Relaxed structures from a DFT study of Ta on W's site beside an adatom of H in free-standing monolayer 2H-WS2

They can include metastable forms and reference structures, such as a clean host or a free molecule. Learned potentials proposed many of the starting structures, and made any amorphous part.

A slab (HS72TaW35, charge +2), relaxed in r2SCAN+rVV10:
109
Lattice="19.0199 0 0 -9.5099 16.4717 0 0 0 19" pbc="T T F"
S 3.177 1.838 7.31
S 6.349 1.827 7.302
S 9.505 1.828 7.303
S 12.676 1.834 7.311
S 15.845 1.833 7.315
S -0.003 1.871 7.295
S -1.59 4.596 7.304
S 1.596 4.584 7.305
S 4.753 4.575 7.303
S 7.926 4.58 7.3
S 11.096 4.571 7.303
S 14.253 4.575 7.305
S -3.168 7.321 7.301
S -0.004 7.323 7.299
S 3.172 7.33 7.297
S 6.344 7.317 7.302
S 9.504 7.316 7.301
S 12.678 7.325 7.301
S -4.758 10.061 7.3
S -1.583 10.071 7.298
S 1.589 10.064 7.299
S 4.749 10.059 7.303
S 7.923 10.064 7.309
S 11.097 10.057 7.306
S -6.335 12.806 7.31
S -3.162 12.805 7.301
S -0.003 12.808 7.301
S 3.169 12.813 7.306
S 6.335 12.791 7.308
S 9.508 12.792 7.311
S -7.882 15.531 7.292
S -4.747 15.553 7.308
S -1.58 15.559 7.3
S 1.584 15.553 7.304
S 4.728 15.551 7.309
S 7.895 15.546 7.365
Ta 0.075 0.018 8.877
W 3.191 0.015 8.873
W 12.664 0.005 8.877
W 15.771 0.014 8.886
W 4.772 2.74 8.867
W 11.081 2.741 8.869
W 14.268 2.747 8.875
W -1.592 2.783 8.872
W 1.584 2.756 8.871
W 7.926 2.757 8.865
W 0.01 5.494 8.866
W 3.175 5.513 8.865
W 6.333 5.485 8.864
W 9.515 5.484 8.865
W 12.676 5.502 8.866
W 15.833 5.492 8.866
W -4.748 8.231 8.864
W -1.584 8.25 8.862
W 1.578 8.233 8.863
W 4.76 8.229 8.865
W 7.924 8.237 8.868
W 11.085 8.224 8.866
W -6.334 10.981 8.868
W -3.176 10.973 8.863
W 0.008 10.975 8.863
W 3.168 10.984 8.867
W 6.325 10.964 8.874
W 9.519 10.965 8.875
W -4.735 13.714 8.867
W -1.582 13.735 8.864
W 1.574 13.72 8.867
W 4.756 13.717 8.875
W 7.917 13.662 8.884
W 11.09 13.702 8.877
W -3.167 16.465 8.866
W 0.005 16.466 8.867
S 3.183 1.843 10.431
S 6.351 1.827 10.429
S 9.501 1.828 10.43
S 12.669 1.84 10.435
S 15.844 1.851 10.44
S -1.589 4.603 10.431
S 1.597 4.591 10.429
S 4.753 4.577 10.427
S 7.925 4.58 10.429
S 11.094 4.574 10.429
S 14.252 4.584 10.433
S -3.167 7.324 10.426
S -0.004 7.326 10.427
S 3.17 7.331 10.43
S 6.342 7.314 10.429
S 9.505 7.313 10.431
S 12.68 7.325 10.429
S -4.754 10.059 10.43
S -1.583 10.071 10.427
S 1.586 10.062 10.428
S 4.742 10.053 10.433
S 7.923 10.055 10.435
S 11.104 10.051 10.432
S -6.327 12.802 10.43
S -3.159 12.803 10.428
S -0.005 12.805 10.428
S 3.161 12.807 10.433
S 6.321 12.779 10.447
S 9.521 12.781 10.447
S 1.574 15.549 10.435
S 4.712 15.543 10.449
S 7.898 15.542 10.359
S -4.74 15.551 10.429
S -1.58 15.557 10.431
S -0.001 1.885 10.452
S -7.868 15.528 10.46
H 7.77 15.484 11.708

A slab (HS72TaW35, charge +2, net moment 2 μB), relaxed in r2SCAN+rVV10:
109
Lattice="19.0199 0 0 -9.5099 16.4717 0 0 0 19" pbc="T T F"
S 6.347 1.831 7.747
S 9.514 1.827 7.749
S 1.592 4.592 7.749
S 4.758 4.574 7.746
S 7.925 4.576 7.745
S 11.099 4.571 7.749
S -3.168 7.322 7.746
S 0 7.323 7.746
S 3.171 7.329 7.745
S 6.344 7.322 7.745
S 9.508 7.315 7.746
S 12.678 7.319 7.746
S -4.754 10.061 7.745
S -1.584 10.07 7.744
S 1.591 10.07 7.746
S -3.163 12.81 7.747
S 0.006 12.81 7.748
S -1.579 15.557 7.748
S 3.166 1.833 7.761
S 12.682 1.828 7.765
S 15.848 1.812 7.792
S -0.003 1.86 7.762
S -1.593 4.584 7.757
S 14.263 4.566 7.757
S 4.755 10.064 7.754
S 7.919 10.065 7.757
S 11.096 10.063 7.753
S -6.345 12.808 7.762
S 3.175 12.816 7.762
S 6.341 12.806 7.78
S 9.497 12.805 7.781
S -7.905 15.545 7.767
S -4.742 15.549 7.751
S 7.888 15.533 7.811
S 1.593 15.558 7.757
S 4.758 15.56 7.794
W 6.345 0.002 9.31
W 12.667 0.006 9.337
W 4.759 2.741 9.311
W 7.931 2.748 9.309
W 11.088 2.746 9.319
W 14.258 2.745 9.335
W -1.585 2.77 9.334
W 1.592 2.781 9.323
W 0.002 5.496 9.313
W 3.18 5.503 9.309
W 6.338 5.492 9.308
W 9.512 5.484 9.309
W 12.68 5.494 9.313
W 15.842 5.5 9.316
W -4.752 8.231 9.309
W -1.582 8.244 9.308
W 1.582 8.241 9.308
W 4.758 8.23 9.311
W 7.927 8.232 9.313
W 11.09 8.229 9.31
W -6.331 10.975 9.315
W -3.172 10.979 9.308
W 0.005 10.977 9.309
W 3.17 10.981 9.318
W 6.331 10.967 9.33
W 9.51 10.961 9.324
W -4.746 13.717 9.315
W -1.578 13.727 9.31
W 1.58 13.725 9.32
W 4.752 13.712 9.342
W 11.093 13.713 9.335
W -6.306 16.468 9.321
W 0.003 16.468 9.314
Ta 0 0.013 9.35
W 15.831 -0.001 9.372
W 7.914 13.689 9.365
S 3.177 1.839 10.874
S 6.349 1.832 10.872
S 9.505 1.828 10.878
S 12.664 1.84 10.895
S 0.011 1.89 10.91
S 15.848 1.876 10.904
S -1.589 4.605 10.883
S 1.597 4.605 10.879
S 4.76 4.576 10.871
S 7.924 4.577 10.871
S 11.094 4.579 10.877
S 14.258 4.588 10.883
S -3.167 7.33 10.874
S 0 7.328 10.872
S 3.169 7.328 10.873
S 6.343 7.316 10.875
S 9.51 7.312 10.874
S 12.679 7.322 10.873
S 4.745 10.05 10.884
S 7.923 10.047 10.886
S -4.749 10.058 10.874
S -1.585 10.069 10.871
S 1.584 10.064 10.876
S 11.105 10.051 10.878
S -6.327 12.798 10.881
S -3.159 12.806 10.874
S -0.003 12.804 10.876
S 3.154 12.799 10.891
S 6.321 12.775 10.913
S 9.525 12.766 10.902
S -7.867 15.543 10.905
S -4.731 15.548 10.878
S 4.691 15.528 10.917
S -1.583 15.556 10.874
S 1.569 15.552 10.888
S 8.04 15.449 11.042
H 6.741 16.024 11.256

A slab (HS72TaW35, charge +2), relaxed in r2SCAN+rVV10:
109
Lattice="19.0199 0 0 -9.5099 16.4717 0 0 0 19" pbc="T T F"
S 3.177 1.838 7.31
S 6.349 1.827 7.303
S 9.505 1.828 7.304
S 12.676 1.834 7.312
S 15.846 1.833 7.316
S -0.003 1.871 7.296
S -1.59 4.596 7.305
S 1.596 4.585 7.305
S 4.753 4.575 7.304
S 7.926 4.58 7.301
S 11.096 4.571 7.304
S 14.254 4.575 7.305
S -3.168 7.321 7.302
S -0.004 7.323 7.3
S 3.172 7.33 7.298
S 6.344 7.317 7.302
S 9.504 7.316 7.302
S 12.678 7.324 7.302
S -4.757 10.061 7.301
S -1.583 10.071 7.3
S 1.589 10.064 7.301
S 4.749 10.059 7.304
S 7.923 10.064 7.309
S 11.097 10.056 7.307
S -6.335 12.806 7.311
S -3.162 12.805 7.302
S -0.003 12.808 7.302
S 3.169 12.813 7.307
S 6.334 12.79 7.308
S 9.508 12.792 7.312
S -7.882 15.531 7.293
S -4.747 15.553 7.309
S -1.58 15.559 7.301
S 1.583 15.553 7.305
S 4.728 15.551 7.31
S 7.895 15.545 7.366
Ta 0.074 0.02 8.878
W 3.191 0.015 8.874
W 12.664 0.005 8.877
W 15.771 0.013 8.885
W 4.772 2.74 8.868
W 11.081 2.741 8.87
W 14.269 2.747 8.875
W -1.591 2.782 8.873
W 1.583 2.756 8.872
W 7.926 2.757 8.866
W 0.01 5.494 8.867
W 3.175 5.513 8.865
W 6.334 5.485 8.865
W 9.515 5.485 8.866
W 12.676 5.502 8.867
W 15.833 5.492 8.867
W -4.748 8.231 8.865
W -1.584 8.25 8.864
W 1.578 8.233 8.864
W 4.76 8.229 8.866
W 7.924 8.237 8.869
W 11.086 8.225 8.867
W -6.334 10.981 8.869
W -3.176 10.973 8.865
W 0.008 10.975 8.864
W 3.168 10.984 8.868
W 6.325 10.963 8.874
W 9.518 10.965 8.875
W -4.736 13.715 8.868
W -1.582 13.735 8.866
W 1.574 13.72 8.868
W 4.755 13.717 8.876
W 7.916 13.662 8.884
W 11.089 13.702 8.877
W -3.167 16.465 8.867
W 0.005 16.466 8.868
S 3.182 1.843 10.432
S 6.351 1.828 10.43
S 9.501 1.828 10.431
S 12.669 1.839 10.436
S 15.844 1.85 10.441
S -1.589 4.603 10.432
S 1.597 4.591 10.429
S 4.753 4.577 10.428
S 7.925 4.58 10.43
S 11.095 4.574 10.431
S 14.253 4.584 10.433
S -3.167 7.324 10.428
S -0.004 7.326 10.429
S 3.17 7.33 10.431
S 6.342 7.314 10.43
S 9.505 7.314 10.432
S 12.68 7.325 10.43
S -4.754 10.059 10.431
S -1.583 10.071 10.428
S 1.586 10.062 10.429
S 4.742 10.053 10.434
S 7.923 10.055 10.436
S 11.104 10.051 10.433
S -6.327 12.802 10.431
S -3.16 12.803 10.43
S -0.005 12.805 10.429
S 3.162 12.807 10.434
S 6.321 12.778 10.448
S 9.52 12.781 10.447
S 1.574 15.55 10.436
S 7.897 15.541 10.359
S -4.74 15.551 10.43
S -1.58 15.557 10.432
S 0 1.885 10.453
S -7.869 15.528 10.461
S 4.712 15.543 10.45
H 7.763 15.485 11.707

A slab (HS72TaW35, charge +1, net moment 1 μB), relaxed in r2SCAN+rVV10:
109
Lattice="19.0199 0 0 -9.5099 16.4717 0 0 0 19" pbc="T T F"
S 3.178 1.836 7.317
S 6.346 1.828 7.311
S 9.507 1.83 7.311
S 12.676 1.833 7.318
S 15.844 1.837 7.32
S 0 1.874 7.298
S -1.589 4.592 7.312
S 1.594 4.585 7.312
S 4.755 4.576 7.312
S 7.926 4.577 7.31
S 11.094 4.573 7.312
S 14.257 4.577 7.314
S -3.169 7.322 7.31
S -0.002 7.324 7.309
S 3.172 7.327 7.308
S 6.342 7.317 7.311
S 9.507 7.317 7.311
S 12.68 7.322 7.311
S -4.754 10.062 7.309
S -1.583 10.069 7.308
S 1.586 10.064 7.309
S 4.75 10.059 7.312
S 7.924 10.062 7.317
S 11.097 10.057 7.315
S -6.332 12.804 7.316
S -3.164 12.807 7.309
S -0.002 12.809 7.309
S 3.168 12.811 7.314
S 6.332 12.792 7.313
S 9.512 12.794 7.318
S -7.882 15.533 7.297
S -4.744 15.555 7.314
S -1.581 15.557 7.309
S 1.581 15.554 7.312
S 4.732 15.553 7.312
S 7.899 15.544 7.359
Ta 0.066 0.027 8.881
W 3.19 0.006 8.881
W 12.666 0 8.883
W 15.78 0.018 8.888
W 4.766 2.745 8.876
W 7.925 2.75 8.875
W 11.087 2.744 8.878
W -1.593 2.773 8.881
W 1.592 2.76 8.879
W 14.263 2.751 8.882
W 0.005 5.497 8.875
W 3.174 5.505 8.875
W 6.339 5.487 8.875
W 9.512 5.488 8.875
W 12.676 5.496 8.876
W 15.842 5.495 8.876
W -4.751 8.234 8.874
W -1.585 8.243 8.873
W 1.583 8.235 8.873
W 4.756 8.231 8.875
W 7.924 8.232 8.877
W 11.092 8.228 8.876
W -6.334 10.975 8.877
W -3.17 10.977 8.873
W 0.003 10.979 8.873
W 3.167 10.979 8.875
W 6.329 10.967 8.881
W 9.516 10.969 8.883
W -4.741 13.72 8.876
W -1.583 13.728 8.874
W 1.578 13.723 8.876
W 4.752 13.721 8.88
W 7.916 13.661 8.888
W 11.099 13.706 8.883
W -3.162 16.468 8.875
W 0.001 16.469 8.876
S 3.182 1.839 10.441
S 6.347 1.828 10.44
S 9.504 1.829 10.44
S 12.67 1.836 10.443
S 15.843 1.851 10.448
S -1.588 4.598 10.442
S 1.595 4.59 10.44
S 4.756 4.578 10.438
S 7.926 4.577 10.44
S 11.094 4.575 10.44
S 14.257 4.585 10.442
S -3.168 7.325 10.438
S -0.002 7.326 10.438
S 3.17 7.327 10.441
S 6.34 7.315 10.44
S 9.508 7.315 10.441
S 12.681 7.323 10.44
S -4.751 10.061 10.44
S -1.582 10.068 10.438
S 1.584 10.063 10.438
S 4.744 10.055 10.442
S 7.924 10.055 10.443
S 11.103 10.053 10.442
S -6.326 12.8 10.441
S -3.162 12.805 10.439
S -0.004 12.807 10.438
S 3.163 12.807 10.44
S 7.899 15.542 10.358
S -4.739 15.553 10.44
S -1.581 15.555 10.44
S 1.574 15.551 10.443
S 0.002 1.885 10.462
S 6.32 12.783 10.453
S 9.523 12.786 10.452
S -7.871 15.53 10.467
S 4.718 15.547 10.455
H 7.751 15.467 11.703

A slab (HS72TaW35, charge +1, net moment 1 μB), relaxed in r2SCAN+rVV10:
109
Lattice="19.0199 0 0 -9.5099 16.4717 0 0 0 19" pbc="T T F"
S 11.099 4.573 7.75
S 1.586 10.065 7.749
S 3.176 1.83 7.779
S 6.344 1.829 7.76
S 9.508 1.828 7.75
S 12.681 1.833 7.752
S 15.858 1.826 7.766
S 0.001 1.853 7.766
S -1.586 4.586 7.756
S 1.595 4.578 7.761
S 4.757 4.572 7.758
S 7.927 4.577 7.751
S 14.263 4.573 7.752
S -3.168 7.322 7.751
S -0.001 7.321 7.752
S 3.172 7.325 7.75
S 6.344 7.318 7.751
S 9.51 7.318 7.751
S 12.681 7.323 7.75
S -4.756 10.065 7.755
S -1.587 10.072 7.751
S 4.752 10.062 7.75
S 7.928 10.066 7.758
S 11.098 10.063 7.76
S -6.345 12.811 7.777
S -3.176 12.814 7.763
S -0.006 12.81 7.751
S 3.169 12.812 7.752
S 6.343 12.801 7.761
S 9.513 12.806 7.779
S -7.885 15.534 7.795
S 7.905 15.544 7.766
S -4.757 15.561 7.777
S -1.585 15.558 7.755
S 1.585 15.554 7.75
S 4.745 15.552 7.756
W 6.351 0 9.327
W 12.674 0.004 9.315
W 4.769 2.748 9.331
W 11.091 2.742 9.313
W 14.27 2.742 9.318
W -1.593 2.773 9.329
W 1.598 2.758 9.336
W 7.931 2.751 9.317
W 0.006 5.494 9.32
W 3.176 5.504 9.319
W 6.341 5.489 9.316
W 9.516 5.487 9.313
W 12.681 5.496 9.313
W 15.843 5.493 9.316
W -4.75 8.232 9.315
W -1.584 8.244 9.314
W 1.582 8.236 9.314
W 4.76 8.233 9.314
W 7.926 8.235 9.316
W 11.093 8.228 9.317
W -6.335 10.972 9.327
W -3.172 10.978 9.32
W 0.003 10.979 9.314
W 3.169 10.983 9.313
W 6.331 10.969 9.319
W 9.515 10.968 9.331
W -4.75 13.724 9.336
W -1.583 13.73 9.32
W 1.578 13.722 9.314
W 4.755 13.719 9.319
W 7.92 13.709 9.336
Ta -9.501 16.466 9.342
W 0.006 16.47 9.315
W 6.312 16.464 9.329
W 3.195 0.022 9.358
W 11.088 13.694 9.358
S 6.358 1.834 10.889
S 9.512 1.829 10.879
S 12.676 1.833 10.878
S 15.845 1.833 10.886
S -0.003 1.899 10.911
S 3.189 1.86 10.908
S -1.591 4.6 10.885
S 1.596 4.597 10.888
S 4.762 4.586 10.884
S 7.931 4.58 10.879
S 11.099 4.573 10.876
S 14.26 4.577 10.878
S -3.167 7.323 10.878
S -0.001 7.327 10.878
S 3.172 7.331 10.88
S 6.343 7.319 10.879
S 9.509 7.314 10.879
S 12.682 7.319 10.879
S 11.1 10.048 10.889
S -4.749 10.054 10.885
S -1.582 10.068 10.88
S 1.586 10.065 10.877
S 4.747 10.059 10.88
S 7.919 10.055 10.884
S -6.322 12.778 10.904
S -3.16 12.806 10.888
S -0.001 12.807 10.88
S 3.164 12.809 10.878
S 6.327 12.791 10.888
S 9.493 12.78 10.908
S 4.731 15.549 10.885
S 7.864 15.524 10.911
S -4.718 15.558 10.904
S -1.572 15.557 10.885
S 1.584 15.553 10.878
S -7.761 15.462 11.02
H -8.998 16.178 11.251

A slab (HS72TaW35), relaxed in r2SCAN+rVV10:
109
Lattice="19.0199 0 0 -9.5099 16.4717 0 0 0 19" pbc="T T F"
S 3.175 1.832 7.323
S 6.342 1.83 7.317
S 9.509 1.83 7.316
S 12.676 1.831 7.322
S 15.842 1.842 7.322
S 0.005 1.875 7.301
S -1.588 4.586 7.32
S 1.591 4.587 7.317
S 4.757 4.576 7.317
S 7.925 4.575 7.317
S 11.093 4.575 7.317
S 14.261 4.579 7.319
S -3.17 7.324 7.315
S 0.001 7.324 7.315
S 3.171 7.323 7.315
S 6.341 7.318 7.317
S 9.509 7.318 7.317
S 12.68 7.32 7.317
S -4.752 10.063 7.315
S -1.584 10.066 7.314
S 1.584 10.065 7.314
S 4.752 10.06 7.316
S 7.924 10.06 7.322
S 11.097 10.06 7.32
S -6.332 12.802 7.32
S -3.166 12.809 7.315
S 0 12.81 7.313
S 3.167 12.808 7.317
S 6.331 12.794 7.315
S 9.517 12.797 7.322
S -7.883 15.537 7.302
S -4.741 15.555 7.317
S -1.582 15.555 7.315
S 1.579 15.556 7.316
S 4.736 15.556 7.315
S 7.9 15.541 7.353
Ta 0.055 0.031 8.883
W 9.508 -0.001 8.879
W 15.792 0.022 8.887
W 4.76 2.747 8.881
W 7.926 2.745 8.88
W 11.091 2.746 8.882
W -1.594 2.761 8.885
W 1.595 2.765 8.884
W 14.259 2.753 8.886
W -3.173 5.499 8.881
W 0.003 5.498 8.88
W 3.174 5.498 8.88
W 6.341 5.49 8.88
W 9.509 5.489 8.88
W 12.677 5.492 8.881
W -4.753 8.236 8.879
W -1.584 8.238 8.878
W 1.585 8.238 8.878
W 4.754 8.233 8.88
W 7.924 8.23 8.882
W 11.095 8.231 8.881
W -6.333 10.973 8.881
W -3.167 10.979 8.878
W 0.001 10.981 8.877
W 3.167 10.977 8.879
W 6.331 10.969 8.884
W 9.514 10.971 8.886
W -7.915 13.71 8.886
W -4.746 13.723 8.881
W -1.582 13.724 8.878
W 1.581 13.725 8.879
W 4.749 13.722 8.881
W 7.916 13.663 8.887
W -6.317 16.469 8.884
W -3.161 16.47 8.88
W 3.156 16.468 8.884
S 3.179 1.835 10.443
S 6.344 1.83 10.443
S 9.507 1.83 10.443
S 12.67 1.832 10.446
S -1.588 4.591 10.444
S 1.592 4.592 10.445
S 4.757 4.578 10.443
S 7.925 4.574 10.443
S 11.092 4.576 10.444
S 14.26 4.585 10.445
S -3.169 7.326 10.443
S 0.001 7.326 10.442
S 3.17 7.324 10.443
S 6.339 7.317 10.444
S 9.51 7.317 10.444
S 12.681 7.32 10.443
S -4.749 10.063 10.444
S -1.583 10.066 10.441
S 1.583 10.066 10.442
S 4.746 10.057 10.445
S 7.923 10.055 10.446
S 11.101 10.056 10.445
S -6.327 12.799 10.444
S -3.164 12.808 10.442
S -0.001 12.808 10.442
S 3.163 12.806 10.441
S 7.898 15.54 10.357
S -4.736 15.553 10.445
S -1.582 15.553 10.443
S 1.573 15.553 10.445
S 0.007 1.884 10.467
S 15.841 1.852 10.451
S 6.32 12.787 10.452
S 9.525 12.791 10.451
S -7.874 15.534 10.467
S 4.725 15.55 10.452
H 7.739 15.448 11.699

A slab (HS72TaW35), relaxed in r2SCAN+rVV10:
109
Lattice="19.0199 0 0 -9.5099 16.4717 0 0 0 19" pbc="T T F"
S 3.169 1.829 7.771
S 6.34 1.83 7.761
S 9.51 1.83 7.76
S 12.679 1.83 7.769
S 15.847 1.828 7.786
S -0.002 1.856 7.769
S -1.59 4.58 7.77
S 1.588 4.58 7.765
S 4.755 4.575 7.761
S 7.924 4.574 7.759
S 11.094 4.575 7.76
S 14.263 4.574 7.766
S -3.17 7.322 7.76
S 0.001 7.322 7.761
S 3.171 7.323 7.759
S 6.34 7.32 7.761
S 9.509 7.319 7.761
S 12.679 7.32 7.76
S -4.753 10.064 7.76
S -1.582 10.067 7.759
S 1.588 10.068 7.761
S 4.755 10.066 7.764
S 7.925 10.064 7.769
S 11.093 10.064 7.767
S -6.338 12.803 7.77
S -3.168 12.81 7.76
S 0.004 12.811 7.76
S 3.178 12.815 7.772
S 6.345 12.808 7.784
S 9.507 12.808 7.786
S -7.903 15.54 7.769
S 7.89 15.535 7.8
S -4.749 15.555 7.765
S -1.582 15.555 7.759
S 1.586 15.556 7.764
S 4.756 15.561 7.783
Ta 0.003 0.001 9.346
W 3.188 0.001 9.336
W 9.509 -0.001 9.324
W 12.668 0.002 9.335
W 4.758 2.746 9.327
W 7.925 2.745 9.322
W 11.091 2.747 9.326
W 14.257 2.75 9.338
W 1.595 2.759 9.336
W 17.421 2.76 9.342
W -3.174 5.499 9.327
W 0 5.497 9.328
W 3.173 5.497 9.324
W 6.34 5.489 9.323
W 9.508 5.489 9.323
W 12.676 5.492 9.325
W -4.754 8.235 9.323
W -1.584 8.238 9.322
W 1.586 8.238 9.323
W 4.754 8.234 9.324
W 7.925 8.23 9.326
W 11.095 8.231 9.325
W -6.334 10.972 9.328
W -3.167 10.979 9.322
W 0.002 10.981 9.323
W 3.17 10.98 9.328
W 6.336 10.969 9.335
W 9.511 10.971 9.338
W -4.749 13.722 9.327
W -1.582 13.725 9.323
W 1.585 13.726 9.328
W 4.755 13.726 9.344
W 11.102 13.705 9.343
W -3.162 16.47 9.324
W 15.826 0.016 9.363
W 7.928 13.696 9.363
S 3.18 1.835 10.895
S 6.344 1.83 10.887
S 9.506 1.83 10.887
S 12.667 1.835 10.896
S 0.001 1.901 10.92
S 15.834 1.856 10.913
S -1.591 4.597 10.895
S 1.592 4.592 10.892
S 4.758 4.578 10.887
S 7.924 4.574 10.885
S 11.091 4.577 10.887
S 14.258 4.586 10.892
S -3.17 7.328 10.888
S 0.001 7.327 10.887
S 3.17 7.323 10.887
S 6.339 7.316 10.887
S 9.51 7.315 10.887
S 12.68 7.32 10.887
S -4.748 10.061 10.888
S -1.583 10.066 10.886
S 1.583 10.066 10.888
S 4.748 10.056 10.893
S 7.923 10.051 10.896
S 11.102 10.054 10.892
S -6.324 12.794 10.895
S -3.163 12.808 10.887
S -0.001 12.809 10.887
S 3.164 12.807 10.895
S 6.324 12.778 10.91
S 9.525 12.784 10.914
S -7.862 15.521 10.92
S -4.736 15.553 10.891
S -1.582 15.554 10.887
S 1.574 15.555 10.892
S 4.719 15.559 10.91
S 7.768 15.465 11.021
H 9.014 16.184 11.241

A slab (HS72TaW35), relaxed in r2SCAN+rVV10:
109
Lattice="19.0199 0 0 -9.5099 16.4717 0 0 0 19" pbc="T T F"
S 3.171 1.831 7.769
S 6.342 1.829 7.759
S 9.513 1.829 7.762
S 12.683 1.826 7.776
S 15.849 1.815 7.802
S -0.002 1.861 7.765
S -1.587 4.58 7.769
S 1.589 4.582 7.763
S 4.756 4.576 7.758
S 7.926 4.574 7.758
S 11.096 4.572 7.762
S 14.265 4.57 7.77
S -3.17 7.322 7.759
S 0.001 7.323 7.758
S 3.172 7.324 7.757
S 6.34 7.32 7.759
S 9.509 7.318 7.76
S 12.681 7.318 7.759
S -4.754 10.065 7.759
S -1.583 10.067 7.757
S 1.587 10.068 7.759
S 4.757 10.066 7.767
S 7.922 10.064 7.77
S 11.094 10.064 7.765
S -6.343 12.808 7.771
S -3.169 12.811 7.76
S 0.004 12.812 7.761
S 3.176 12.812 7.774
S 6.34 12.807 7.788
S 9.502 12.81 7.791
S -7.907 15.543 7.769
S 7.898 15.535 7.816
S -4.749 15.555 7.763
S -1.581 15.555 7.759
S 1.589 15.557 7.77
S 4.761 15.562 7.802
W 3.189 0.002 9.333
W 9.508 -0.001 9.326
W 12.667 0.002 9.346
W 4.759 2.747 9.324
W 7.926 2.745 9.322
W 11.092 2.745 9.33
W 14.258 2.749 9.345
W -1.587 2.763 9.345
W 1.597 2.762 9.335
W -3.171 5.499 9.328
W 0.004 5.499 9.326
W 3.174 5.498 9.322
W 6.341 5.489 9.321
W 9.509 5.488 9.322
W 12.678 5.491 9.325
W -4.754 8.236 9.322
W -1.584 8.239 9.321
W 1.586 8.238 9.321
W 4.755 8.233 9.324
W 7.924 8.229 9.326
W 11.096 8.23 9.323
W -6.335 10.975 9.327
W -3.167 10.98 9.321
W 0.001 10.981 9.322
W 3.168 10.976 9.329
W 6.335 10.97 9.341
W 9.511 10.966 9.336
W -4.75 13.724 9.327
W -1.583 13.725 9.322
W 1.583 13.724 9.331
W 11.1 13.712 9.345
W -3.163 16.47 9.323
Ta 0.016 0.022 9.359
W 15.838 -0.001 9.377
W 4.752 13.715 9.351
W 7.913 13.689 9.372
S 3.182 1.837 10.891
S 6.343 1.83 10.885
S 9.504 1.83 10.889
S 12.667 1.837 10.905
S 0.012 1.89 10.928
S 15.848 1.875 10.913
S -1.584 4.6 10.896
S 1.594 4.594 10.891
S 4.758 4.578 10.885
S 7.924 4.574 10.884
S 11.091 4.578 10.888
S 14.26 4.59 10.894
S -3.169 7.329 10.887
S 0.002 7.328 10.886
S 3.17 7.323 10.886
S 6.339 7.315 10.886
S 9.511 7.315 10.886
S 12.681 7.321 10.886
S 7.925 10.048 10.897
S -4.749 10.063 10.887
S -1.584 10.066 10.884
S 1.581 10.063 10.887
S 4.747 10.053 10.895
S 11.103 10.052 10.891
S -6.326 12.799 10.896
S -3.165 12.808 10.886
S -0.004 12.807 10.888
S 3.156 12.798 10.9
S 6.322 12.778 10.924
S 9.529 12.772 10.912
S -7.87 15.54 10.924
S 4.696 15.531 10.923
S -4.738 15.555 10.891
S -1.585 15.554 10.887
S 1.567 15.552 10.897
S 8.048 15.453 11.042
H 6.745 16.032 11.243

A slab (HS72TaW35), relaxed in HSE06:
109
Lattice="18.9535 0 0 -9.4768 16.4142 0 0 0 19" pbc="T T F"
S 3.158 1.823 7.769
S 6.318 1.823 7.758
S 9.477 1.824 7.756
S 12.635 1.824 7.765
S 15.791 1.823 7.784
S -0.003 1.852 7.765
S -1.584 4.564 7.767
S 1.582 4.564 7.763
S 4.738 4.559 7.758
S 7.897 4.559 7.755
S 11.055 4.559 7.756
S 14.213 4.559 7.763
S -3.159 7.298 7.756
S 0.001 7.297 7.757
S 3.16 7.298 7.756
S 6.318 7.295 7.757
S 9.476 7.294 7.757
S 12.635 7.295 7.757
S -4.736 10.03 7.757
S -1.577 10.032 7.755
S 1.583 10.034 7.757
S 4.739 10.031 7.761
S 7.898 10.029 7.766
S 11.055 10.029 7.764
S -6.316 12.76 7.768
S -3.157 12.766 7.758
S 0.005 12.767 7.757
S 3.168 12.772 7.769
S 6.324 12.765 7.782
S 9.475 12.764 7.785
S -7.874 15.486 7.766
S -4.733 15.502 7.763
S -1.577 15.501 7.756
S 1.58 15.502 7.761
S 4.74 15.508 7.781
S 7.86 15.48 7.797
Ta 0.003 0.002 9.339
W 3.177 0.002 9.329
W 6.325 -0.001 9.316
W 9.475 0 9.316
W 12.624 0.002 9.327
W 4.742 2.737 9.319
W 7.897 2.736 9.314
W 11.052 2.738 9.317
W 14.207 2.742 9.33
W 1.59 2.75 9.329
W 17.359 2.752 9.336
W -3.163 5.481 9.32
W 0 5.478 9.32
W 3.162 5.478 9.316
W 6.318 5.471 9.314
W 9.475 5.47 9.314
W 12.632 5.473 9.316
W -4.737 8.207 9.315
W -1.578 8.21 9.314
W 1.581 8.21 9.315
W 4.738 8.206 9.316
W 7.897 8.202 9.318
W 11.056 8.203 9.316
W -6.312 10.935 9.32
W -3.155 10.942 9.315
W 0.002 10.944 9.315
W 3.159 10.942 9.32
W 6.314 10.931 9.328
W 9.478 10.932 9.331
W -4.732 13.675 9.321
W -1.576 13.678 9.315
W 1.579 13.679 9.32
W 4.739 13.679 9.337
W 11.063 13.657 9.337
W 15.77 0.018 9.357
W 7.901 13.648 9.357
S 3.17 1.83 10.883
S 6.323 1.824 10.874
S 9.473 1.825 10.873
S 12.622 1.83 10.883
S 0.001 1.895 10.91
S 15.778 1.852 10.902
S -1.586 4.582 10.883
S 1.587 4.577 10.88
S 4.741 4.563 10.874
S 7.897 4.559 10.872
S 11.052 4.562 10.874
S 14.208 4.572 10.879
S -3.159 7.303 10.875
S 0.001 7.302 10.875
S 3.159 7.299 10.875
S 6.317 7.291 10.874
S 9.477 7.29 10.874
S 12.636 7.295 10.874
S -4.731 10.027 10.875
S -1.577 10.032 10.873
S 1.578 10.031 10.875
S 4.732 10.021 10.88
S 7.896 10.015 10.884
S 11.064 10.018 10.88
S -6.301 12.75 10.884
S 6.302 12.733 10.9
S 9.493 12.737 10.903
S -3.152 12.763 10.875
S 0 12.765 10.875
S 3.153 12.763 10.883
S -7.835 15.467 10.91
S -4.719 15.5 10.88
S -1.576 15.5 10.874
S 1.568 15.501 10.88
S 4.701 15.505 10.899
S 7.735 15.408 11.014
H 8.968 16.121 11.245
